Relaxed structures from a DFT study of these cases:
- an O vacancy near the interface of amorphous HfO2 on amorphous In3GaZn2O8
- an O vacancy with added H near the interface of amorphous HfO2 on amorphous In3GaZn2O8

They can include metastable forms and reference structures, such as a clean host or a free molecule. Learned potentials proposed many of the starting structures, and made any amorphous part.

A periodic cell (Ga10HHf40In30O159Zn20, charge +1), relaxed in r2SCAN:
260
Lattice="11 0 0 0 11 0 0 0 26.6804" pbc="T T T"
O 4.316 5.746 0.336
In 1.723 9.255 0.261
O 5.053 0.008 0.521
Ga 0.829 4.079 0.735
O 3.47 8.262 0.734
In 9.615 1.832 0.937
O 10.514 5.396 0.916
Zn 5.003 1.858 1.131
O 0.416 7.768 1.112
O 6.981 5.322 1.422
Zn 6.899 7.412 1.43
O 7.408 9.646 1.476
O 8.856 7.341 1.586
In 9.603 9.393 1.79
O 0.555 2.612 1.883
O 0.687 10.193 1.9
In 1.843 0.945 2.025
O 1.922 4.993 2.046
In 4.841 9.508 1.967
In 3.649 6.496 2.124
Zn 7.203 0.427 2.237
In 8.858 5.274 2.322
Zn 5.889 4.112 2.403
Ga 0.717 6.435 2.388
O 9.223 0.407 2.464
O 3.547 2.109 2.514
O 6.43 2.283 2.47
O 9.115 3.212 2.739
O 5.374 7.604 2.769
O 3.104 10.385 2.956
Zn 3.011 3.777 3.33
O 2.097 7.304 3.294
O 4.58 4.992 3.466
O 5.767 10.727 3.522
O 10.518 5.868 3.671
In 1.521 9.215 3.705
Zn 4.184 0.78 3.947
Zn 7.72 2.431 3.938
In 10.948 3.447 3.917
O 10.254 9.081 3.889
O 0.668 1.3 4.142
O 7.904 5.626 4.243
In 9.95 0.133 4.501
In 5.782 6.56 4.655
In 9.241 7.373 4.682
O 8.013 0.703 4.912
O 1.856 3.719 4.917
O 7.281 8.089 4.872
In 6.624 9.947 5.278
O 9.815 3.648 5.644
O 3.499 1.165 5.657
O 7.059 3.103 5.659
O 3.835 6.827 5.655
O 1.848 9.173 5.744
Ga 8.089 4.65 5.854
In 1.541 1.532 6.045
In 2.609 5.22 6.226
O 4.734 9.632 6.269
O 6.311 5.489 6.364
O 10.783 0.142 6.467
Ga 3.363 8.39 6.489
O 9.909 7.972 6.557
In 7.617 1.438 6.925
Zn 5.483 3.553 6.856
Zn 0.34 9.228 6.933
O 7.526 10.355 7.127
Ga 4.263 0.218 7.163
O 5.551 1.565 7.364
O 8.827 5.339 7.441
O 3.812 4.194 7.513
O 1.006 5.517 7.457
In 10.56 3.99 7.669
H 2.745 0.204 7.852
O 0.931 2.267 7.922
Ga 9.155 7.083 7.937
O 9.084 2.321 8.074
Zn 6.376 6.059 8.161
O 2.846 8.073 8.246
In 10.343 0.586 8.516
O 7.535 7.569 8.734
O 6.336 4.065 8.8
O 0.549 9.794 8.829
Zn 1.478 6.723 8.938
In 6.989 9.721 8.987
O 4.855 10.436 9.025
O 10.435 7.046 9.293
Zn 5.414 1.345 9.396
Zn 2.042 2.092 9.466
In 2.669 9.75 9.54
In 4.323 4.472 9.551
O 7.264 1.14 9.679
In 8.02 3.347 9.741
O 9.069 10.028 9.671
O 10.048 4.243 9.798
O 5.271 6.43 9.813
O 3.966 2.447 9.881
O 2.636 5.645 10.217
Ga 10.519 8.829 10.22
O 10.439 1.223 10.487
O 2.307 0.478 10.648
O 1.403 8.072 10.701
Ga 9.79 5.919 10.773
In 7.011 7.101 10.954
O 6.556 9.156 11
In 3.752 7.199 11.098
In 8.541 0.536 11.215
O 1.633 2.966 11.228
O 8 5.274 11.152
O 9.137 7.685 11.318
O 3.639 9.209 11.487
In 10.573 3.038 11.621
Zn 0.775 0.396 11.811
O 8.467 2.676 11.75
Ga 5.214 10.1 11.79
In 3.582 1.929 11.928
O 10.802 9.701 12.042
O 4.058 4.091 12.072
In 2.029 4.811 12.104
O 5.442 0.895 12.214
O 10.867 5.256 12.168
O 5.416 6.802 12.523
In 1.323 8.349 12.788
Zn 8.04 4.226 12.883
O 8.02 10.664 12.998
O 10.821 1.493 13.144
O 2.618 6.622 13.139
In 9.138 8.802 13.102
Ga 4.992 5.13 13.24
O 2.611 0.984 13.53
O 5.235 9.846 13.714
O 6.391 4.107 13.781
O 1.226 3.934 13.942
O 10.707 7.509 13.865
Zn 5.885 7.999 14.047
O 7.738 7.698 14.073
Hf 6.397 0.451 14.266
O 9.207 4.564 14.393
Hf 10.964 5.587 14.374
Zn 3.369 10.392 14.367
O 2.26 8.778 14.641
Zn 9.82 0.713 14.704
Hf 1.197 2.038 14.682
O 4.321 5.324 14.976
O 5.197 1.937 15.08
Hf 3.136 7.009 15.347
O 8.111 0.442 15.388
O 0.516 10.941 15.372
Zn 8.296 6.73 15.587
O 10.457 2.425 15.662
O 4.893 7.994 15.695
Hf 5.817 3.918 15.762
O 1.485 5.925 15.809
O 2.472 2.384 16.216
O 9.997 5.954 16.241
O 5.883 10.785 16.184
O 3.131 10.724 16.301
O 7.482 2.806 16.352
Hf 9.258 3.86 16.426
O 6.938 5.471 16.376
Hf 1.371 9.741 16.697
Hf 4.348 1.224 16.859
O 7.646 7.962 17.049
Hf 5.819 8.952 17.227
Hf 7.798 0.93 17.33
O 4.662 3.418 17.334
O 2.493 7.845 17.26
O 10.802 8.299 17.371
O 0.144 4.125 17.579
Hf 0.654 6.426 17.652
O 9.49 10.701 17.658
Hf 2.024 3.329 17.906
O 9.241 2.101 18.234
O 8.628 4.663 18.198
O 5.952 1.294 18.317
Hf 9.05 8.822 18.341
Hf 7.082 6.033 18.352
O 5.315 7.407 18.44
O 4.501 9.925 18.531
O 7.235 10.048 18.529
O 1.296 10.682 18.476
O 3.366 1.893 18.674
O 2.193 5.196 18.705
O 0.896 2.151 19.114
Hf 10.489 0.582 19.235
O 5.981 4.83 19.344
Hf 5.242 3.016 19.45
Hf 10.055 3.699 19.429
Hf 3.619 8.17 19.4
O 10.686 5.888 19.491
O 8.35 7.203 19.49
O 1.503 7.737 19.736
O 10.018 9.502 19.997
Hf 2.506 0.69 20.099
Hf 5.909 10.725 20.051
O 6.829 2.446 20.505
Hf 1.533 5.792 20.637
O 4.519 1.053 20.732
O 9.826 1.96 20.697
O 8.71 4.516 20.718
O 3.632 6.587 20.659
O 2.723 9.726 20.743
O 5.086 9.054 20.916
O 0.637 0.199 21.005
O 0.487 4.008 21.03
O 4.284 3.702 21.139
Hf 9.297 6.357 21.144
Hf 0.709 9.086 21.195
O 7.339 10.672 21.397
O 2.297 1.941 21.719
O 0.108 6.99 21.873
Hf 7.497 3.49 21.996
Hf 0.311 2.158 22.087
O 8.028 7.614 22.093
Hf 4.398 5.5 22.225
O 6.411 5.203 22.39
O 2.259 5.64 22.532
Hf 3.909 9.143 22.608
Hf 4.15 2.159 22.659
Hf 8.214 9.526 22.666
O 1.968 8.568 22.823
O 10.229 9.403 22.792
O 4.189 0.043 23.122
O 8.856 5.368 23.075
O 6.193 2.361 23.252
O 8.909 2.611 23.269
O 4.81 7.374 23.281
O 4.039 4.057 23.628
O 0.606 0.68 23.724
O 0.441 3.262 23.812
Hf 7.255 6.587 23.809
Hf 1.351 6.869 23.825
O 8.62 10.917 24.25
O 7.281 8.648 24.266
Hf 9.722 4.208 24.54
O 3.216 1.848 24.569
Hf 7.529 1.695 24.67
Hf 10.513 10.252 24.689
O 6.13 0.187 24.924
O 10.93 5.911 24.901
O 3.74 9.204 24.866
O 5.75 5.788 25.01
O 2.801 6.305 25.047
O 0.584 8.505 25.237
Hf 4.122 0.127 25.273
Hf 1.173 1.898 25.272
O 8.033 3.503 25.481
O 8.408 6.254 25.493
Hf 3.861 4.313 25.601
Hf 4.479 7.382 25.602
Hf 7.28 9.886 26.073
O 10.841 0.569 26.198
O 10.588 3.128 26.186
O 9.289 9.147 26.217
O 2.163 3.522 26.281
Zn 6.759 4.677 26.305
Hf 10.034 7.119 26.346
O 5.265 3.155 26.414
O 2.379 0.32 26.519
O 7.926 0.953 26.635
O 6.041 8.287 26.552

A periodic cell (Ga10HHf40In30O159Zn20, charge +2, net moment 1 μB), relaxed in r2SCAN:
260
Lattice="11 0 0 0 11 0 0 0 26.6804" pbc="T T T"
In 1.724 9.246 0.256
O 4.315 5.758 0.352
O 5.035 0.015 0.528
Ga 0.827 4.082 0.722
O 3.472 8.267 0.75
In 9.614 1.837 0.921
O 10.502 5.388 0.914
Zn 4.957 1.855 1.131
O 0.435 7.744 1.107
O 6.975 5.347 1.422
Zn 6.904 7.431 1.437
O 7.385 9.639 1.483
O 8.865 7.344 1.623
In 9.599 9.393 1.781
O 0.545 2.62 1.871
O 0.68 10.173 1.897
In 1.816 0.938 2.002
O 1.925 4.991 2.043
In 4.841 9.513 1.97
In 3.646 6.514 2.135
Zn 7.185 0.459 2.159
Zn 5.836 4.119 2.315
In 8.846 5.264 2.314
O 9.211 0.402 2.433
Ga 0.723 6.427 2.39
O 3.517 2.103 2.538
O 6.395 2.293 2.459
O 9.098 3.207 2.744
O 5.376 7.612 2.785
O 3.091 10.383 2.962
Zn 2.997 3.792 3.317
O 2.09 7.287 3.335
O 4.581 4.992 3.473
O 5.747 10.758 3.524
O 10.533 5.819 3.667
In 1.524 9.21 3.718
Zn 4.143 0.785 3.927
Zn 7.668 2.455 3.912
In 10.935 3.475 3.889
O 10.267 9.079 3.902
O 0.648 1.302 4.098
O 7.933 5.593 4.282
In 9.942 0.139 4.45
In 5.809 6.528 4.637
In 9.264 7.355 4.646
O 8.008 0.719 4.873
O 1.859 3.681 4.938
O 7.307 8.051 4.86
In 6.684 9.923 5.194
O 3.375 1.059 5.697
O 7.107 3.133 5.675
O 9.88 3.635 5.698
O 3.888 6.82 5.71
O 1.861 9.193 5.782
Ga 8.168 4.641 5.893
In 1.434 1.609 5.995
In 2.649 5.201 6.206
O 4.809 9.561 6.279
O 6.365 5.525 6.426
O 10.718 0.173 6.466
Ga 3.349 8.376 6.517
O 9.927 7.877 6.552
Ga 4.438 0.261 6.922
In 7.726 1.434 6.866
Zn 5.561 3.624 6.871
Zn 0.27 9.24 6.872
O 7.52 10.349 7.079
O 5.639 1.57 7.277
O 3.87 4.214 7.521
O 1.057 5.512 7.46
O 8.823 5.215 7.582
In 10.649 3.973 7.697
Ga 9.207 6.988 7.945
O 0.966 2.217 7.958
Zn 6.166 6.373 8.05
O 9.062 2.299 8.183
O 2.919 8.074 8.319
In 10.406 0.614 8.564
H 4.579 9.728 8.55
O 7.602 7.566 8.721
O 4.192 10.607 8.703
O 0.539 9.782 8.771
O 6.261 3.724 8.93
Zn 1.523 6.709 8.93
In 7.302 9.708 8.986
Zn 5.62 1.745 9.294
O 10.473 7.051 9.309
Zn 2.026 2.103 9.538
In 4.298 4.462 9.584
O 7.088 0.701 9.727
In 8.151 3.643 9.672
In 2.437 9.69 9.694
O 10.199 4.295 9.831
O 5.33 6.377 9.779
O 9.198 10.055 9.76
O 3.948 2.408 9.87
O 2.667 5.708 10.258
Ga 10.531 8.818 10.287
O 10.459 1.251 10.539
O 2.237 0.49 10.699
Ga 9.887 5.981 10.821
O 1.327 8.094 10.764
O 6.327 9.074 10.761
In 7.054 7.113 10.951
O 8.088 5.322 11.14
In 3.842 7.224 11.116
In 8.527 0.632 11.233
O 1.663 3.006 11.273
O 9.155 7.736 11.344
O 3.653 9.237 11.469
O 8.443 2.74 11.63
In 10.597 3.069 11.659
Ga 5.258 10.12 11.813
Zn 0.758 0.428 11.931
In 3.592 1.921 11.933
O 4.097 4.105 12.042
In 2.071 4.846 12.152
O 10.91 5.29 12.215
O 10.825 9.726 12.15
O 5.434 0.908 12.261
O 5.476 6.792 12.506
Zn 8.068 4.212 12.886
In 1.326 8.352 12.868
O 7.901 10.605 12.909
O 10.774 1.559 13.199
Ga 5.029 5.121 13.236
O 2.677 6.663 13.151
In 9.152 8.842 13.164
O 2.588 0.979 13.53
O 5.231 9.822 13.714
O 6.421 4.091 13.77
O 10.704 7.505 13.911
O 1.261 3.955 13.973
O 7.755 7.674 14.061
Zn 5.906 7.987 14.066
Hf 6.391 0.443 14.277
O 9.234 4.528 14.395
Hf 10.972 5.585 14.421
Zn 3.369 10.401 14.385
Hf 1.224 2.062 14.713
O 2.279 8.774 14.698
Zn 9.863 0.732 14.807
O 4.347 5.318 14.964
O 5.193 1.932 15.083
O 8.128 0.408 15.356
Hf 3.164 7.002 15.383
O 0.555 10.945 15.381
Zn 8.3 6.728 15.599
O 10.502 2.431 15.723
O 4.919 7.984 15.706
Hf 5.835 3.903 15.762
O 1.499 5.934 15.839
O 2.499 2.405 16.234
O 5.901 10.784 16.193
O 7.497 2.774 16.328
O 9.992 5.941 16.262
O 3.148 10.732 16.314
O 6.961 5.449 16.38
Hf 9.257 3.852 16.453
Hf 1.392 9.732 16.714
Hf 4.363 1.23 16.879
O 7.653 7.958 17.049
Hf 5.828 8.951 17.248
Hf 7.803 0.908 17.325
O 4.709 3.413 17.345
O 2.531 7.846 17.293
O 10.821 8.293 17.375
O 0.145 4.133 17.607
O 9.501 10.691 17.645
Hf 0.664 6.423 17.69
Hf 2.016 3.326 17.931
O 9.235 2.088 18.238
O 8.62 4.644 18.217
O 5.97 1.287 18.326
Hf 9.06 8.812 18.342
Hf 7.08 6.027 18.363
O 5.325 7.4 18.448
O 4.511 9.923 18.542
O 7.248 10.04 18.533
O 1.308 10.675 18.485
O 3.376 1.9 18.685
O 2.203 5.191 18.722
O 0.897 2.136 19.12
Hf 10.491 0.57 19.241
Hf 10.051 3.686 19.448
O 5.987 4.834 19.372
Hf 3.618 8.16 19.402
Hf 5.253 3.015 19.464
O 10.683 5.881 19.508
O 8.355 7.195 19.489
O 1.496 7.721 19.733
O 10.022 9.498 19.994
Hf 2.516 0.679 20.104
Hf 5.919 10.722 20.064
O 6.835 2.442 20.518
O 4.527 1.048 20.739
O 9.83 1.946 20.701
O 8.716 4.508 20.737
Hf 1.533 5.783 20.657
O 3.629 6.59 20.675
O 2.728 9.71 20.742
O 5.098 9.054 20.927
O 0.646 0.187 21.007
O 0.495 3.994 21.032
O 4.287 3.697 21.149
Hf 9.296 6.353 21.155
Hf 0.713 9.078 21.2
O 7.357 10.68 21.398
O 2.303 1.93 21.721
O 0.109 6.981 21.883
Hf 7.493 3.49 22.01
Hf 0.319 2.143 22.089
O 8.024 7.612 22.094
Hf 4.399 5.494 22.235
O 6.41 5.203 22.4
O 2.26 5.631 22.547
Hf 3.912 9.135 22.609
Hf 4.152 2.154 22.667
Hf 8.217 9.524 22.666
O 1.968 8.56 22.824
O 10.231 9.401 22.792
O 4.191 0.034 23.126
O 8.852 5.371 23.087
O 6.193 2.356 23.265
O 8.906 2.606 23.274
O 4.813 7.371 23.293
O 4.043 4.051 23.639
O 0.612 0.671 23.725
O 0.444 3.254 23.808
Hf 7.249 6.589 23.814
Hf 1.352 6.865 23.833
O 7.284 8.647 24.267
O 8.62 10.91 24.259
Hf 9.725 4.197 24.536
O 3.22 1.84 24.575
Hf 7.529 1.687 24.674
Hf 10.516 10.248 24.69
O 6.128 0.179 24.931
O 10.927 5.905 24.904
O 3.724 9.196 24.875
O 5.743 5.785 25.016
O 2.799 6.299 25.06
O 0.579 8.498 25.238
Hf 4.118 0.117 25.273
Hf 1.177 1.895 25.269
O 8.039 3.493 25.491
O 8.397 6.257 25.509
Hf 3.861 4.325 25.61
Hf 4.477 7.382 25.61
Hf 7.281 9.873 26.065
O 10.837 0.569 26.196
O 10.593 3.127 26.176
O 9.289 9.139 26.227
O 2.166 3.519 26.28
Zn 6.784 4.698 26.297
Hf 10.037 7.109 26.347
O 2.372 0.318 26.522
O 5.26 3.188 26.465
O 6.042 8.284 26.547
O 7.912 0.946 26.648

A periodic cell (Ga10HHf40In30O159Zn20, net moment 1 μB), relaxed in r2SCAN:
260
Lattice="11 0 0 0 11 0 0 0 26.6804" pbc="T T T"
O 4.298 5.735 0.33
In 1.711 9.248 0.266
O 5.036 10.998 0.513
Ga 0.804 4.088 0.716
O 3.462 8.254 0.728
In 9.584 1.834 0.937
O 10.475 5.388 0.895
Zn 5.001 1.857 1.105
O 0.407 7.75 1.1
O 6.949 5.308 1.424
Zn 6.88 7.405 1.422
O 7.379 9.648 1.472
O 8.835 7.34 1.569
In 9.585 9.388 1.796
O 0.515 2.623 1.858
O 0.668 10.181 1.893
In 1.798 0.95 2.024
O 1.901 5.003 2.028
In 4.832 9.502 1.971
In 3.641 6.491 2.124
Zn 7.185 0.404 2.292
In 8.832 5.277 2.317
Zn 5.882 4.098 2.439
Ga 0.71 6.444 2.394
O 9.194 0.401 2.471
O 3.51 2.132 2.456
O 6.364 2.249 2.53
O 9.057 3.205 2.734
O 5.368 7.596 2.764
O 3.092 10.396 2.938
Zn 2.981 3.783 3.321
O 2.091 7.31 3.301
O 4.557 4.992 3.481
O 5.754 10.694 3.562
O 10.503 5.854 3.659
In 1.523 9.226 3.73
Zn 4.205 0.829 3.847
In 10.906 3.479 3.888
O 10.253 9.07 3.89
Zn 7.699 2.413 3.978
O 0.631 1.313 4.097
O 7.89 5.614 4.249
In 9.936 0.122 4.51
In 5.783 6.557 4.662
In 9.236 7.371 4.701
O 1.825 3.74 4.916
O 7.272 8.086 4.899
O 7.997 0.684 4.965
In 6.627 9.941 5.342
O 3.434 1.266 5.529
O 7.064 3.083 5.717
O 9.821 3.655 5.652
O 3.86 6.864 5.687
O 1.883 9.2 5.775
Ga 8.094 4.645 5.87
In 1.471 1.661 5.985
In 2.634 5.235 6.221
O 6.321 5.493 6.383
O 4.735 9.695 6.37
O 10.798 0.173 6.467
Ga 3.382 8.414 6.543
O 9.915 8.002 6.568
Zn 5.505 3.573 6.881
Zn 0.35 9.256 6.939
Ga 4.168 0.363 6.956
In 7.623 1.414 6.997
O 7.488 10.338 7.217
O 5.522 1.523 7.402
O 8.842 5.351 7.448
O 3.816 4.179 7.517
O 1.04 5.532 7.47
In 10.582 4.012 7.678
O 0.972 2.275 7.937
Ga 9.178 7.093 7.946
H 2.947 0.223 7.97
O 9.118 2.335 8.084
Zn 6.403 6.068 8.182
O 2.906 8.087 8.306
In 10.395 0.608 8.528
O 6.354 4.067 8.804
O 7.566 7.562 8.775
O 0.592 9.81 8.835
Zn 1.512 6.723 8.963
In 7.057 9.688 9.107
O 10.465 7.045 9.285
Zn 5.417 1.301 9.413
Zn 2.079 2.103 9.488
In 4.341 4.471 9.556
In 2.672 9.708 9.642
O 4.961 10.37 9.632
O 7.298 1.166 9.674
In 8.045 3.358 9.748
O 9.12 10.038 9.706
O 10.082 4.253 9.806
O 5.304 6.425 9.843
O 3.997 2.45 9.904
Ga 10.557 8.823 10.24
O 2.665 5.645 10.252
O 10.478 1.238 10.497
O 2.337 0.477 10.666
O 1.391 8.059 10.705
Ga 9.837 5.925 10.779
In 7.049 7.072 11.008
In 8.577 0.561 11.227
O 1.663 2.962 11.25
O 8.044 5.265 11.171
In 3.801 7.173 11.15
O 6.697 9.11 11.181
O 9.208 7.676 11.329
In 10.6 3.052 11.626
Ga 5.196 10.131 11.592
O 3.587 9.148 11.655
Zn 0.807 0.409 11.839
O 8.493 2.686 11.755
In 3.619 1.926 11.959
O 4.076 4.079 12.111
In 2.054 4.8 12.14
O 10.85 9.71 12.068
O 5.476 0.901 12.24
O 10.897 5.252 12.184
O 5.441 6.765 12.558
In 1.369 8.359 12.803
Zn 8.062 4.219 12.898
O 8.128 10.727 13.046
O 10.826 1.512 13.146
In 9.163 8.812 13.098
O 2.624 6.607 13.188
Ga 5.015 5.107 13.278
O 2.604 0.969 13.536
O 5.25 9.864 13.685
O 6.418 4.083 13.804
O 10.736 7.513 13.876
O 1.233 3.928 13.972
Zn 5.906 8.053 14.005
O 7.758 7.703 14.063
Hf 6.389 0.441 14.234
Zn 3.409 10.365 14.338
O 9.221 4.58 14.405
Hf 10.987 5.596 14.39
Zn 9.781 0.704 14.656
Hf 1.185 2.02 14.696
O 2.264 8.772 14.687
O 4.331 5.302 15.007
O 5.2 1.933 15.089
O 8.094 0.437 15.411
Hf 3.159 6.998 15.365
O 0.49 10.936 15.367
Zn 8.3 6.723 15.573
O 10.439 2.412 15.662
O 4.917 7.987 15.677
Hf 5.827 3.899 15.779
O 1.5 5.925 15.836
O 2.468 2.378 16.223
O 5.869 10.776 16.186
O 10.007 5.957 16.255
O 3.123 10.728 16.282
O 7.489 2.805 16.375
Hf 9.265 3.859 16.427
O 6.952 5.462 16.375
Hf 1.373 9.741 16.668
Hf 4.349 1.209 16.854
O 7.652 7.954 17.044
Hf 5.824 8.949 17.214
Hf 7.797 0.922 17.332
O 4.658 3.409 17.345
O 2.524 7.838 17.292
O 10.813 8.297 17.369
O 0.147 4.114 17.584
Hf 0.656 6.425 17.665
O 9.491 10.691 17.66
Hf 2.029 3.321 17.91
O 9.249 2.089 18.242
O 8.63 4.655 18.205
O 5.95 1.283 18.321
Hf 7.082 6.028 18.346
Hf 9.053 8.815 18.332
O 5.316 7.399 18.431
O 4.497 9.916 18.525
O 7.235 10.035 18.528
O 1.299 10.677 18.465
O 3.366 1.881 18.674
O 2.193 5.188 18.714
O 0.9 2.141 19.117
Hf 10.494 0.571 19.229
O 5.98 4.824 19.337
Hf 5.24 3.007 19.447
Hf 10.054 3.686 19.431
Hf 3.602 8.156 19.364
O 10.68 5.876 19.496
O 8.35 7.197 19.486
O 1.483 7.722 19.729
O 10.015 9.491 19.994
Hf 5.909 10.713 20.046
Hf 2.507 0.673 20.09
O 6.83 2.449 20.503
Hf 1.525 5.783 20.639
O 4.52 1.045 20.73
O 9.83 1.946 20.699
O 8.712 4.505 20.723
O 3.622 6.591 20.655
O 2.722 9.705 20.727
O 5.094 9.053 20.918
O 0.642 0.183 21.001
O 0.488 3.997 21.029
O 4.275 3.697 21.131
Hf 9.288 6.351 21.143
Hf 0.703 9.076 21.191
O 7.346 10.679 21.386
O 2.295 1.929 21.709
O 0.096 6.983 21.875
Hf 7.487 3.493 21.997
Hf 0.314 2.146 22.082
O 8.02 7.614 22.086
Hf 4.387 5.497 22.215
O 6.398 5.205 22.38
O 2.251 5.64 22.531
Hf 3.906 9.132 22.593
Hf 4.141 2.153 22.653
Hf 8.208 9.527 22.658
O 1.962 8.561 22.815
O 10.222 9.401 22.79
O 4.171 0.034 23.114
O 8.836 5.367 23.072
O 6.179 2.359 23.243
O 8.893 2.609 23.266
O 4.809 7.365 23.274
O 4.026 4.053 23.617
O 0.595 0.675 23.721
O 0.431 3.257 23.801
Hf 7.234 6.593 23.803
Hf 1.337 6.869 23.824
O 8.607 10.919 24.242
O 7.266 8.654 24.254
Hf 9.711 4.201 24.531
O 3.206 1.846 24.561
Hf 7.513 1.695 24.667
Hf 10.498 10.249 24.692
O 6.113 0.186 24.915
O 10.913 5.908 24.892
O 3.733 9.193 24.855
O 5.734 5.779 25.004
O 2.787 6.301 25.039
O 0.569 8.502 25.232
Hf 4.103 0.117 25.264
Hf 1.158 1.891 25.271
O 8.017 3.507 25.471
O 8.384 6.264 25.484
Hf 3.849 4.305 25.592
Hf 4.465 7.375 25.602
Hf 7.261 9.89 26.071
O 10.819 0.568 26.195
O 10.569 3.12 26.165
O 9.27 9.149 26.214
O 2.143 3.525 26.267
Zn 6.743 4.675 26.304
Hf 10.013 7.116 26.34
O 5.261 3.141 26.384
O 2.357 0.312 26.498
O 6.035 8.276 26.535
O 7.905 0.956 26.624
